Relaxed structures: P63/mmc Co(0001) on Im-3m Cs(111)

12 cells of Co(0001) on 1 of Cs(111), with [01-10] along [10-1]; the film is strained by +2.0% and +2.0% in the plane and −2.2% along its normal. The learned potential PET-MAD placed the film on the substrate, for up to three pairs of terminations. DFT then relaxed up to 6 Å on each side of the interface, with the rest of the substrate held and the rest of the film rigid, and the same atoms of each slab alone.

The interface (Co72Cs7), relaxed in r2SCAN+rVV10:
79
Lattice="8.7124 0 0 -4.3562 7.5451 0 0 0 35.84" pbc="T T F"
Cs 0.01 0.015 6.625
Cs 4.358 2.516 8.283
Cs 0.008 5.034 9.945
Cs 0 0 11.855
Cs 4.343 2.627 16.157
Cs -0.022 5.16 16.246
Cs -0.035 0.149 16.376
Co 5.644 4.398 19.342
Co 3.461 0.621 19.35
Co 7.809 0.63 19.411
Co 1.292 1.889 19.356
Co 5.648 1.879 19.363
Co -0.892 3.135 19.358
Co 3.459 3.143 19.379
Co 1.295 4.392 19.376
Co 3.463 5.649 19.361
Co -0.9 5.658 19.398
Co -3.059 6.904 19.39
Co 1.289 6.917 19.351
Co 2.011 0.623 21.273
Co 6.357 0.62 21.281
Co -0.163 1.882 21.28
Co 4.187 1.875 21.268
Co 2.01 3.133 21.277
Co 6.365 3.136 21.265
Co -0.167 4.388 21.277
Co 4.191 4.393 21.269
Co -2.35 5.642 21.282
Co 2.008 5.653 21.271
Co -0.167 6.912 21.273
Co 4.187 6.902 21.284
Co 3.473 0.639 23.324
Co 7.827 0.639 23.325
Co 1.293 1.896 23.327
Co 5.65 1.898 23.323
Co -0.888 3.154 23.325
Co 3.471 3.153 23.322
Co 1.294 4.41 23.324
Co 5.649 4.411 23.325
Co -0.884 5.671 23.323
Co 3.472 5.666 23.325
Co -3.06 6.928 23.326
Co 1.295 6.924 23.326
Co 2.02 0.639 25.271
Co 6.376 0.639 25.271
Co -0.158 1.897 25.271
Co 4.198 1.897 25.271
Co 2.02 3.154 25.271
Co 6.376 3.154 25.271
Co -0.158 4.412 25.271
Co 4.198 4.412 25.271
Co -2.336 5.669 25.271
Co 2.02 5.669 25.271
Co -0.158 6.927 25.271
Co 4.198 6.927 25.271
Co 3.472 0.639 27.229
Co 7.828 0.639 27.229
Co 1.294 1.897 27.229
Co 5.65 1.897 27.229
Co -0.884 3.154 27.229
Co 3.472 3.154 27.229
Co 1.294 4.412 27.229
Co 5.65 4.412 27.229
Co -0.884 5.669 27.229
Co 3.472 5.669 27.229
Co -3.063 6.927 27.229
Co 1.294 6.927 27.229
Co 2.02 0.639 29.187
Co 6.376 0.639 29.187
Co -0.158 1.897 29.187
Co 4.198 1.897 29.187
Co 2.02 3.154 29.187
Co 6.376 3.154 29.187
Co -0.158 4.412 29.187
Co 4.198 4.412 29.187
Co -2.336 5.669 29.187
Co 2.02 5.669 29.187
Co -0.158 6.927 29.187
Co 4.198 6.927 29.187

The strained slab of P63/mmc Co(0001) alone (Co72), relaxed in r2SCAN+rVV10:
72
Lattice="8.7124 0 0 -4.3562 7.5451 0 0 0 23.04" pbc="T T F"
Co 3.466 0.633 6.623
Co 7.822 0.633 6.623
Co 1.288 1.891 6.623
Co 5.644 1.891 6.623
Co -0.89 3.148 6.623
Co 3.466 3.148 6.623
Co 1.288 4.406 6.623
Co 5.644 4.406 6.623
Co -0.89 5.663 6.623
Co 3.466 5.663 6.623
Co -3.068 6.921 6.623
Co 1.288 6.921 6.623
Co 2.013 0.631 8.517
Co 6.369 0.631 8.517
Co -0.165 1.888 8.517
Co 4.191 1.888 8.517
Co 2.013 3.146 8.517
Co 6.369 3.146 8.517
Co -0.165 4.403 8.517
Co 4.191 4.403 8.517
Co -2.344 5.661 8.517
Co 2.013 5.661 8.517
Co -0.165 6.918 8.517
Co 4.191 6.918 8.517
Co 3.467 0.634 10.557
Co 7.823 0.634 10.557
Co 1.289 1.891 10.557
Co 5.645 1.891 10.557
Co -0.889 3.149 10.557
Co 3.467 3.149 10.557
Co 1.289 4.406 10.557
Co 5.645 4.406 10.557
Co -0.89 5.664 10.557
Co 3.467 5.664 10.557
Co -3.068 6.921 10.557
Co 1.289 6.921 10.557
Co 2.013 0.631 12.499
Co 6.369 0.631 12.499
Co -0.165 1.889 12.499
Co 4.191 1.889 12.499
Co 2.013 3.146 12.499
Co 6.369 3.146 12.499
Co -0.165 4.404 12.499
Co 4.191 4.404 12.499
Co -2.343 5.661 12.499
Co 2.013 5.661 12.499
Co -0.165 6.919 12.499
Co 4.191 6.919 12.499
Co 3.465 0.631 14.457
Co 7.821 0.631 14.457
Co 1.287 1.889 14.457
Co 5.643 1.889 14.457
Co -0.891 3.146 14.457
Co 3.465 3.146 14.457
Co 1.287 4.404 14.457
Co 5.643 4.404 14.457
Co -0.891 5.661 14.457
Co 3.465 5.661 14.457
Co -3.069 6.919 14.457
Co 1.287 6.919 14.457
Co 2.013 0.631 16.415
Co 6.369 0.631 16.415
Co -0.165 1.889 16.415
Co 4.191 1.889 16.415
Co 2.013 3.146 16.415
Co 6.369 3.146 16.415
Co -0.165 4.404 16.415
Co 4.191 4.404 16.415
Co -2.343 5.661 16.415
Co 2.013 5.661 16.415
Co -0.165 6.919 16.415
Co 4.191 6.919 16.415
